Relaxed structures: Cmc21 Ge2ON2(110) on Pna21 MgSiN2(010)

1 cell of Ge2ON2(110) on 1 of MgSiN2(010), with [001] along [001]; the film is strained by −2.6% and −3.8% in the plane and +1.9% along its normal. The learned potential PET-MAD placed the film on the substrate, for up to three pairs of terminations. DFT then relaxed up to 6 Å on each side of the interface, with the rest of the substrate held and the rest of the film rigid, and the same atoms of each slab alone.

The interface (16 Ge, 12 Mg, 40 N, 8 O and 12 Si atoms), relaxed in r2SCAN+rVV10:
88
Lattice="4.9739 0 0 0 5.2609 0 0 0 51.2" pbc="T T F"
N 0.668 2.891 6.741
Mg 4.923 4.757 6.897
Si 2.206 3.144 7.221
N 2.91 4.677 7.163
N 2.884 2.048 8.345
Si 2.416 0.367 8.53
Mg 4.939 2.175 8.513
N 0.69 0.256 8.716
N 3.176 5.019 9.969
Si 4.907 4.893 10.149
Mg 2.484 3.079 10.168
N 0.373 3.203 10.343
N 0.381 0.576 11.562
Mg 2.485 0.441 11.776
Si 4.909 2.261 11.759
N 3.18 2.373 11.952
N 0.694 2.888 13.184
Si 2.422 3 13.377
Mg 4.971 4.82 13.36
N 2.87 4.688 13.569
N 2.87 2.057 14.789
Si 2.422 0.37 14.982
Mg 4.971 2.189 14.999
N 0.694 0.257 15.174
N 3.18 5.004 16.407
Mg 2.485 3.072 16.582
Si 4.909 4.891 16.599
N 0.383 3.204 16.792
N 0.383 0.573 18.012
Mg 2.485 0.441 18.222
Si 4.909 2.261 18.205
N 3.18 2.373 18.397
N 0.694 2.888 19.63
Si 2.422 3.005 19.817
Mg 4.968 4.819 19.802
N 2.871 4.69 20.015
N 2.871 2.063 21.23
Si 2.417 0.374 21.425
Mg 0.004 2.196 21.464
N 0.689 0.25 21.601
N 3.178 5.017 22.856
Mg 2.462 3.1 22.98
Si 4.912 4.935 23.066
N 0.399 3.252 23.291
N 0.405 0.641 24.397
Si 4.892 2.249 24.631
Mg 2.449 0.439 24.663
N 3.156 2.395 24.776
N 0.586 2.778 26.204
Ge 2.383 3.016 26.261
O 2.753 4.775 26.51
N 3.058 2.112 27.707
Ge 4.872 2.177 27.782
Ge 2.369 0.456 28.012
N 0.581 0.537 28.216
O 0.409 3.136 29.167
Ge 4.872 4.762 29.547
N 3.078 5.019 29.533
Ge 2.382 0.177 31.176
N 0.595 5.159 31.183
O 2.877 1.808 31.576
N 3.081 4.411 32.51
Ge 4.866 4.529 32.746
Ge 2.38 2.786 32.947
N 0.594 2.905 33.184
O 0.39 0.246 34.116
Ge 4.867 1.877 34.515
N 3.084 2.167 34.516
N 0.598 2.24 36.16
Ge 2.382 2.531 36.161
O 2.877 4.162 36.56
N 3.081 1.504 37.495
Ge 4.866 1.622 37.73
Ge 2.38 5.14 37.931
N 0.594 5.259 38.168
O 0.39 2.601 39.1
Ge 4.867 4.231 39.499
N 3.084 4.521 39.5
N 0.6 4.646 41.134
Ge 2.386 4.957 41.128
O 2.81 1.357 41.47
N 3.081 3.936 42.471
Ge 4.867 4.003 42.681
Ge 2.411 2.288 42.941
N 0.608 2.394 43.096
Ge 4.658 1.286 44.127
O 0.411 4.979 44.091
N 3.014 1.612 44.496

The strained slab of Cmc21 Ge2ON2(110) alone (16 Ge, 16 N and 8 O atoms), relaxed in r2SCAN+rVV10:
40
Lattice="4.9739 0 0 0 5.2609 0 0 0 32" pbc="T T F"
N 0.528 2.836 6.83
Ge 2.176 3.162 7.202
O 2.931 4.716 7.26
N 3.107 2.039 8.227
Ge 4.907 2.151 8.384
Ge 2.393 0.434 8.658
N 0.608 0.506 8.865
O 0.334 3.08 9.857
Ge 4.887 4.74 10.207
N 3.099 5.057 10.205
Ge 2.393 0.206 11.841
N 0.611 5.165 11.84
O 2.889 1.836 12.241
N 3.092 4.439 13.175
Ge 4.878 4.557 13.41
Ge 2.391 2.814 13.611
N 0.606 2.934 13.848
O 0.401 0.275 14.781
Ge 4.879 1.905 15.18
N 3.095 2.195 15.181
N 0.609 2.269 16.825
Ge 2.393 2.56 16.825
O 2.889 4.19 17.225
N 3.092 1.532 18.159
Ge 4.878 1.651 18.395
Ge 2.391 5.168 18.595
N 0.606 0.027 18.832
O 0.401 2.629 19.765
Ge 4.879 4.259 20.164
N 3.095 4.549 20.165
N 0.611 4.674 21.798
Ge 2.398 4.986 21.793
O 2.821 1.386 22.135
N 3.092 3.964 23.136
Ge 4.878 4.031 23.346
Ge 2.422 2.317 23.606
N 0.62 2.423 23.761
Ge 4.669 1.315 24.791
O 0.422 5.007 24.756
N 3.026 1.641 25.161

The interface (16 Ge, 12 Mg, 40 N, 8 O and 12 Si atoms), relaxed in r2SCAN+rVV10:
88
Lattice="4.9739 0 0 0 5.2609 0 0 0 51.2" pbc="T T F"
N 2.893 2.103 6.786
Mg 4.916 2.171 6.943
N 0.722 0.272 7.182
Si 2.347 0.647 7.279
N 3.202 4.99 8.41
Mg 2.475 3.116 8.52
Si 4.932 4.886 8.582
N 0.377 3.203 8.763
N 0.383 0.575 10.002
Mg 2.491 0.452 10.245
Si 4.906 2.266 10.18
N 3.179 2.385 10.373
N 0.697 2.888 11.607
Si 2.422 3 11.802
Mg 4.971 4.82 11.785
N 2.87 4.688 11.995
N 2.87 2.057 13.215
Si 2.422 0.37 13.408
Mg 4.971 2.189 13.424
N 0.694 0.257 13.6
N 3.18 5.004 14.832
Mg 2.485 3.072 15.008
Si 4.909 4.891 15.025
N 0.383 3.204 15.217
N 0.383 0.573 16.437
Mg 2.485 0.441 16.647
Si 4.909 2.261 16.63
N 3.18 2.373 16.823
N 0.694 2.888 18.055
Si 2.422 3 18.247
Mg 4.971 4.82 18.231
N 2.87 4.688 18.44
N 2.87 2.057 19.66
Si 2.426 0.366 19.85
Mg 0.005 2.189 19.879
N 0.697 0.249 20.044
N 3.187 4.993 21.258
Mg 2.494 3.073 21.476
Si 4.904 4.896 21.471
N 0.396 3.212 21.71
N 0.393 0.581 22.857
Mg 2.462 0.44 23.082
Si 4.88 2.222 23.057
N 3.178 2.314 23.282
N 0.687 2.792 24.584
Si 2.497 3.139 24.647
N 2.879 4.727 24.707
Mg 4.94 4.873 24.667
Ge 4.875 2.235 26.173
N 3.072 2.38 26.173
O 0.349 0.528 26.479
N 0.614 3.203 27.538
Ge 2.422 3.089 27.716
Ge 4.883 4.829 27.943
N 3.106 4.721 28.172
O 2.876 2.143 29.132
N 0.621 0.223 29.479
Ge 2.412 0.498 29.493
N 3.108 0.097 31.128
Ge 4.893 5.072 31.122
O 0.415 3.442 31.521
N 0.618 0.839 32.456
Ge 2.404 0.72 32.691
Ge 4.891 2.463 32.892
N 3.106 2.344 33.129
O 2.901 5.003 34.061
N 0.621 3.082 34.461
Ge 2.405 3.373 34.46
Ge 4.893 2.718 36.106
N 3.109 3.009 36.105
O 0.415 1.087 36.505
N 0.618 3.745 37.44
Ge 2.404 3.627 37.675
Ge 4.891 0.11 37.876
N 3.106 5.251 38.113
O 2.901 2.649 39.046
N 0.621 0.728 39.445
Ge 2.405 1.019 39.444
Ge 4.898 0.292 41.073
N 3.111 0.603 41.079
O 0.347 3.892 41.415
N 0.618 1.314 42.416
Ge 2.405 1.246 42.626
Ge 4.923 2.961 42.886
N 3.12 2.855 43.041
O 2.922 0.27 44.036
Ge 2.196 3.963 44.072
N 0.552 3.637 44.441
